Relaxed structures from a DFT study of CO adsorbed on Si0.5Ge0.5(100), with OH on each dimer's Si and H on its Ge, on alternate sides of the row

They can include metastable forms and reference structures, such as a clean host or a free molecule. Learned potentials proposed many of the starting structures, and made any amorphous part.

A slab (CGe28H24O5Si28), relaxed in r2SCAN+rVV10 with the first 32 atoms held:
86
Lattice="11.0667 0 0 0 11.0667 0 0 0 28" pbc="T T F"
H 3.598 0.842 5.015
H 9.121 0.841 5.006
H 4.704 1.916 5.021
H 10.257 1.954 5.036
H 0.807 3.582 5.037
H 6.372 3.599 5.017
H 1.93 4.685 5.029
H 7.483 4.721 5.046
H 9.133 6.326 5.044
H 3.584 6.371 5
H 4.724 7.489 5.036
H 10.237 7.505 5.044
H 0.831 9.102 5.049
H 6.342 9.119 5.042
H 1.928 10.234 5.017
H 7.467 10.225 5.018
Ge 2.767 0 5.959
Ge 8.3 0 5.959
Si 0 2.767 5.959
Ge 5.533 2.767 5.959
Ge 2.767 5.533 5.959
Si 8.3 5.533 5.959
Si 0 8.3 5.959
Si 5.533 8.3 5.959
Si 1.383 1.383 7.343
Ge 6.917 1.383 7.343
Si 4.15 4.15 7.343
Ge 9.683 4.15 7.343
Si 1.383 6.917 7.343
Si 6.917 6.917 7.343
Ge 4.15 9.683 7.343
Ge 9.683 9.683 7.343
Si 2.722 2.809 8.674
Si 0.047 5.517 8.702
Ge 5.538 5.529 8.721
Ge 2.755 8.275 8.742
Si 8.257 8.305 8.689
Si 5.546 11.051 8.714
Ge 0.001 0.041 8.761
Ge 8.334 2.737 8.787
Ge 4.115 1.389 9.987
Ge 9.663 6.904 9.99
Si 1.364 4.132 10.13
Si 6.937 4.159 10.064
Si 1.398 9.696 10.061
Si 9.718 1.394 10.225
Ge 4.167 6.916 10.217
Ge 6.904 9.671 10.165
Ge 5.532 2.777 11.374
Si 8.285 5.538 11.362
Ge 11.051 8.325 11.377
Si 2.771 11.054 11.36
Si 0.034 2.767 11.57
Ge 2.727 5.495 11.609
Si 5.54 8.305 11.631
Ge 8.339 11.06 11.632
Si 1.45 1.291 12.811
Si 6.987 6.843 12.835
Si 4.086 9.762 12.835
Ge 6.833 1.434 12.934
Ge 9.644 4.235 12.857
Ge 1.294 6.982 12.935
Si 9.763 9.608 12.922
Ge 4.211 4.083 12.954
Si 5.008 0.432 14.114
Ge 3.261 2.165 14.134
Si 6.046 5.088 14.113
Ge 8.799 7.767 14.123
Ge 2.256 8.892 14.117
Si 0.484 10.609 14.077
Ge 7.773 3.333 14.15
Si 10.541 6.037 14.158
H 2.827 2.498 15.577
H 8.168 2.988 15.599
O 5.563 5.532 15.639
H 8.363 8.131 15.554
H 2.657 8.563 15.567
O 5.375 10.944 15.634
O 0.005 11.057 15.602
O 10.879 5.586 15.707
H 0.727 5.678 16.007
H 0.597 0.577 16.082
H 6.155 6.115 16.124
H 5.946 0.435 16.169
C 2.617 6.013 16.979
O 3.399 6.305 17.731

A slab (CGe28H24O5Si28), relaxed in r2SCAN+rVV10 with the first 32 atoms held:
86
Lattice="11.0667 0 0 0 11.0667 0 0 0 28" pbc="T T F"
H 3.598 0.842 5.015
H 9.121 0.841 5.006
H 4.704 1.916 5.021
H 10.257 1.954 5.036
H 0.807 3.582 5.037
H 6.372 3.599 5.017
H 1.93 4.685 5.029
H 7.483 4.721 5.046
H 9.133 6.326 5.044
H 3.584 6.371 5
H 4.724 7.489 5.036
H 10.237 7.505 5.044
H 0.831 9.102 5.049
H 6.342 9.119 5.042
H 1.928 10.234 5.017
H 7.467 10.225 5.018
Ge 2.767 0 5.959
Ge 8.3 0 5.959
Si 0 2.767 5.959
Ge 5.533 2.767 5.959
Ge 2.767 5.533 5.959
Si 8.3 5.533 5.959
Si 0 8.3 5.959
Si 5.533 8.3 5.959
Si 1.383 1.383 7.343
Ge 6.917 1.383 7.343
Si 4.15 4.15 7.343
Ge 9.683 4.15 7.343
Si 1.383 6.917 7.343
Si 6.917 6.917 7.343
Ge 4.15 9.683 7.343
Ge 9.683 9.683 7.343
Si 2.722 2.808 8.675
Si 0.048 5.516 8.702
Ge 5.538 5.529 8.721
Ge 2.755 8.275 8.742
Si 8.257 8.305 8.688
Si 5.546 11.052 8.714
Ge 0.001 0.042 8.761
Ge 8.333 2.737 8.787
Ge 4.115 1.388 9.989
Ge 9.663 6.904 9.989
Si 1.363 4.13 10.131
Si 6.937 4.159 10.065
Si 1.398 9.697 10.06
Si 9.719 1.395 10.225
Ge 4.165 6.915 10.217
Ge 6.905 9.672 10.164
Ge 5.531 2.778 11.377
Si 8.289 5.537 11.361
Ge 11.051 8.326 11.374
Si 2.772 11.052 11.361
Si 0.034 2.766 11.573
Ge 2.724 5.494 11.609
Si 5.539 8.306 11.628
Ge 8.34 11.062 11.631
Si 1.448 1.286 12.812
Si 6.986 6.842 12.828
Si 4.084 9.758 12.838
Ge 6.835 1.435 12.935
Ge 9.648 4.238 12.862
Ge 1.291 6.982 12.932
Si 9.765 9.61 12.92
Ge 4.209 4.085 12.958
Si 5.011 0.428 14.113
Ge 3.263 2.159 14.132
Si 6.048 5.093 14.111
Ge 8.789 7.775 14.119
Ge 2.26 8.881 14.123
Si 0.488 10.6 14.081
Ge 7.772 3.335 14.151
Si 10.531 6.054 14.159
H 8.354 8.138 15.55
H 2.827 2.479 15.579
H 8.165 2.991 15.601
O 5.571 5.55 15.636
H 2.659 8.535 15.569
O 5.377 10.941 15.634
O 0.005 11.045 15.606
O 10.851 5.671 15.731
H 0.705 5.487 15.96
H 0.629 0.499 16.119
H 6.166 6.138 16.111
H 5.948 0.432 16.169
C 2.605 5.213 16.896
O 3.349 5.076 17.726

A slab (CGe28H24O5Si28), relaxed in r2SCAN+rVV10 with the first 32 atoms held:
86
Lattice="11.0667 0 0 0 11.0667 0 0 0 28" pbc="T T F"
H 3.598 0.842 5.015
H 9.121 0.841 5.006
H 4.704 1.916 5.021
H 10.257 1.954 5.036
H 0.807 3.582 5.037
H 6.372 3.599 5.017
H 1.93 4.685 5.029
H 7.483 4.721 5.046
H 9.133 6.326 5.044
H 3.584 6.371 5
H 4.724 7.489 5.036
H 10.237 7.505 5.044
H 0.831 9.102 5.049
H 6.342 9.119 5.042
H 1.928 10.234 5.017
H 7.467 10.225 5.018
Ge 2.767 0 5.959
Ge 8.3 0 5.959
Si 0 2.767 5.959
Ge 5.533 2.767 5.959
Ge 2.767 5.533 5.959
Si 8.3 5.533 5.959
Si 0 8.3 5.959
Si 5.533 8.3 5.959
Si 1.383 1.383 7.343
Ge 6.917 1.383 7.343
Si 4.15 4.15 7.343
Ge 9.683 4.15 7.343
Si 1.383 6.917 7.343
Si 6.917 6.917 7.343
Ge 4.15 9.683 7.343
Ge 9.683 9.683 7.343
Si 2.723 2.808 8.675
Si 0.047 5.517 8.702
Ge 5.538 5.528 8.721
Ge 2.755 8.274 8.742
Si 8.256 8.306 8.688
Si 5.546 11.052 8.714
Ge 0.001 0.042 8.76
Ge 8.334 2.738 8.787
Ge 4.117 1.389 9.99
Ge 9.662 6.904 9.988
Si 1.365 4.132 10.13
Si 6.936 4.156 10.067
Si 1.397 9.697 10.058
Si 9.719 1.395 10.226
Ge 4.167 6.913 10.216
Ge 6.904 9.673 10.165
Ge 5.533 2.775 11.383
Si 8.284 5.54 11.361
Ge 11.05 8.325 11.373
Si 2.769 11.054 11.357
Si 0.038 2.765 11.571
Ge 2.73 5.49 11.61
Si 5.539 8.306 11.628
Ge 8.339 11.063 11.633
Si 1.455 1.292 12.814
Si 6.984 6.844 12.834
Si 4.085 9.764 12.83
Ge 6.834 1.43 12.947
Ge 9.637 4.227 12.853
Ge 1.293 6.981 12.927
Si 9.766 9.612 12.918
Ge 4.21 4.079 12.961
Si 5.007 0.424 14.124
Ge 3.264 2.159 14.144
Si 6.041 5.096 14.119
Si 10.537 6.027 14.137
Ge 8.802 7.771 14.114
Ge 2.261 8.883 14.114
Si 0.493 10.602 14.071
Ge 7.767 3.339 14.156
H 2.824 2.492 15.583
H 8.177 3.015 15.603
O 5.57 5.545 15.645
H 8.372 8.132 15.55
H 2.655 8.541 15.563
O 5.36 10.937 15.643
O 0.015 11.039 15.603
O 10.884 5.487 15.665
H 6.139 0.227 16.076
H 0.62 0.528 16.103
H 6.132 6.177 16.101
H 0.366 6.054 16.213
O 8.119 0.34 17.012
C 9.044 0.683 17.56

A slab (CGe28H24O5Si28), relaxed in r2SCAN+rVV10 with the first 32 atoms held:
86
Lattice="11.0667 0 0 0 11.0667 0 0 0 28" pbc="T T F"
H 3.598 0.842 5.015
H 9.121 0.841 5.006
H 4.704 1.916 5.021
H 10.257 1.954 5.036
H 0.807 3.582 5.037
H 6.372 3.599 5.017
H 1.93 4.685 5.029
H 7.483 4.721 5.046
H 9.133 6.326 5.044
H 3.584 6.371 5
H 4.724 7.489 5.036
H 10.237 7.505 5.044
H 0.831 9.102 5.049
H 6.342 9.119 5.042
H 1.928 10.234 5.017
H 7.467 10.225 5.018
Ge 2.767 0 5.959
Ge 8.3 0 5.959
Si 0 2.767 5.959
Ge 5.533 2.767 5.959
Ge 2.767 5.533 5.959
Si 8.3 5.533 5.959
Si 0 8.3 5.959
Si 5.533 8.3 5.959
Si 1.383 1.383 7.343
Ge 6.917 1.383 7.343
Si 4.15 4.15 7.343
Ge 9.683 4.15 7.343
Si 1.383 6.917 7.343
Si 6.917 6.917 7.343
Ge 4.15 9.683 7.343
Ge 9.683 9.683 7.343
Si 2.722 2.808 8.674
Si 0.046 5.517 8.703
Ge 5.538 5.529 8.72
Ge 2.756 8.274 8.741
Si 8.257 8.304 8.689
Si 5.547 11.05 8.714
Ge 0.002 0.042 8.76
Ge 8.334 2.739 8.787
Ge 4.116 1.387 9.987
Ge 9.66 6.903 9.993
Si 1.364 4.132 10.13
Si 6.937 4.16 10.064
Si 1.399 9.696 10.058
Si 9.718 1.395 10.224
Ge 4.167 6.914 10.217
Ge 6.905 9.67 10.166
Ge 5.531 2.779 11.372
Si 8.28 5.54 11.369
Ge 11.053 8.326 11.372
Si 2.771 11.053 11.359
Si 0.036 2.765 11.571
Ge 2.731 5.49 11.608
Si 5.541 8.302 11.633
Ge 8.34 11.062 11.63
Si 1.454 1.292 12.811
Si 6.983 6.842 12.85
Si 4.084 9.758 12.835
Ge 6.833 1.435 12.93
Ge 9.634 4.223 12.859
Ge 1.294 6.979 12.926
Si 9.769 9.613 12.916
Ge 4.221 4.088 12.955
Si 5.003 0.436 14.104
Ge 3.263 2.171 14.13
Si 6.051 5.09 14.142
Si 10.538 6.026 14.137
Ge 8.808 7.774 14.115
Ge 2.255 8.885 14.117
Si 0.488 10.61 14.076
Ge 7.765 3.326 14.161
H 2.833 2.493 15.576
H 8.173 2.972 15.603
H 8.396 8.141 15.553
H 2.652 8.54 15.566
O 5.378 10.944 15.625
O 0.013 11.054 15.604
O 5.649 5.495 15.69
O 10.89 5.485 15.664
H 5.737 6.418 15.961
H 0.57 0.627 16.055
H 5.891 0.469 16.183
H 0.302 6.088 16.239
C 5.939 8.246 17.049
O 6.165 8.99 17.861

A slab (CGe28H24O5Si28), relaxed in r2SCAN+rVV10 with the first 32 atoms held:
86
Lattice="11.0667 0 0 0 11.0667 0 0 0 28" pbc="T T F"
H 3.598 0.842 5.015
H 9.121 0.841 5.006
H 4.704 1.916 5.021
H 10.257 1.954 5.036
H 0.807 3.582 5.037
H 6.372 3.599 5.017
H 1.93 4.685 5.029
H 7.483 4.721 5.046
H 9.133 6.326 5.044
H 3.584 6.371 5
H 4.724 7.489 5.036
H 10.237 7.505 5.044
H 0.831 9.102 5.049
H 6.342 9.119 5.042
H 1.928 10.234 5.017
H 7.467 10.225 5.018
Ge 2.767 0 5.959
Ge 8.3 0 5.959
Si 0 2.767 5.959
Ge 5.533 2.767 5.959
Ge 2.767 5.533 5.959
Si 8.3 5.533 5.959
Si 0 8.3 5.959
Si 5.533 8.3 5.959
Si 1.383 1.383 7.343
Ge 6.917 1.383 7.343
Si 4.15 4.15 7.343
Ge 9.683 4.15 7.343
Si 1.383 6.917 7.343
Si 6.917 6.917 7.343
Ge 4.15 9.683 7.343
Ge 9.683 9.683 7.343
Si 2.733 2.804 8.676
Si 0.036 5.52 8.704
Ge 5.532 5.535 8.72
Ge 2.754 8.277 8.741
Si 8.261 8.292 8.69
Si 5.544 11.059 8.713
Ge 0.003 0.04 8.761
Ge 8.337 2.736 8.785
Ge 4.13 1.398 10.014
Ge 9.649 6.888 10.022
Si 1.364 4.133 10.106
Si 6.936 4.161 10.052
Si 1.4 9.698 10.062
Ge 6.904 9.669 10.138
Si 9.72 1.393 10.224
Ge 4.162 6.92 10.22
Ge 5.564 2.8 11.4
Si 8.248 5.515 11.4
Ge 11.054 8.324 11.379
Si 2.773 11.056 11.369
Si 0.053 2.769 11.552
Ge 2.704 5.496 11.59
Si 5.538 8.331 11.616
Ge 8.339 11.037 11.606
Si 1.453 1.298 12.816
Ge 9.659 4.214 12.846
Si 6.97 6.882 12.837
Si 4.082 9.765 12.848
Ge 6.847 1.399 12.919
Ge 4.193 4.098 12.929
Ge 1.292 6.983 12.939
Si 9.767 9.611 12.916
Si 5.006 0.439 14.122
Ge 3.265 2.18 14.133
Si 10.527 6.029 14.142
Ge 8.797 7.782 14.124
Ge 2.256 8.887 14.129
Si 0.487 10.609 14.077
Si 5.693 5.457 14.208
Ge 8.143 2.95 14.285
C 6.83 4.221 15.178
H 8.887 2.214 15.413
O 4.899 6.296 15.386
H 2.838 2.516 15.575
H 8.373 8.143 15.556
H 2.639 8.556 15.579
O 0.004 11.039 15.605
O 5.372 10.966 15.644
O 10.857 5.462 15.662
H 0.571 0.582 16.085
H 5.869 0.492 16.215
H 5.118 5.976 16.271
H 0.18 6.077 16.289
O 6.683 4.189 16.385
